Relaxed crystal structures

LiOsSn4 (I4/mcm), relaxed in r2SCAN:
{"group": "I4/mcm", "cell": {"a": 6.677, "c": 11.148}, "sites": [["Li", "4c", 0, 0, 0], ["Os", "4a", 0, 0, 0.25], ["Sn", "16l", 0.1585, 0.6585, 0.1375]]}

NaOsSn4 (I4/mcm), relaxed in r2SCAN:
{"group": "I4/mcm", "cell": {"a": 6.757, "c": 11.935}, "sites": [["Na", "4c", 0, 0, 0], ["Os", "4a", 0, 0, 0.25], ["Sn", "16l", 0.1564, 0.6564, 0.147]]}

CaOsSn4 (I4/mcm), relaxed in r2SCAN:
{"group": "I4/mcm", "cell": {"a": 6.766, "c": 12.689}, "sites": [["Ca", "4c", 0, 0, 0], ["Os", "4a", 0, 0, 0.25], ["Sn", "16l", 0.1549, 0.6549, 0.1537]]}

LiReSn4 (I4/mcm), relaxed in r2SCAN:
{"group": "I4/mcm", "cell": {"a": 6.759, "c": 11.171}, "sites": [["Li", "4c", 0, 0, 0], ["Re", "4a", 0, 0, 0.25], ["Sn", "16l", 0.1587, 0.6587, 0.1401]]}

LiPtSn4 (I4/mcm), relaxed in r2SCAN:
{"group": "I4/mcm", "cell": {"a": 6.663, "c": 11.882}, "sites": [["Li", "4c", 0, 0, 0], ["Pt", "4a", 0, 0, 0.25], ["Sn", "16l", 0.1587, 0.6587, 0.1346]]}
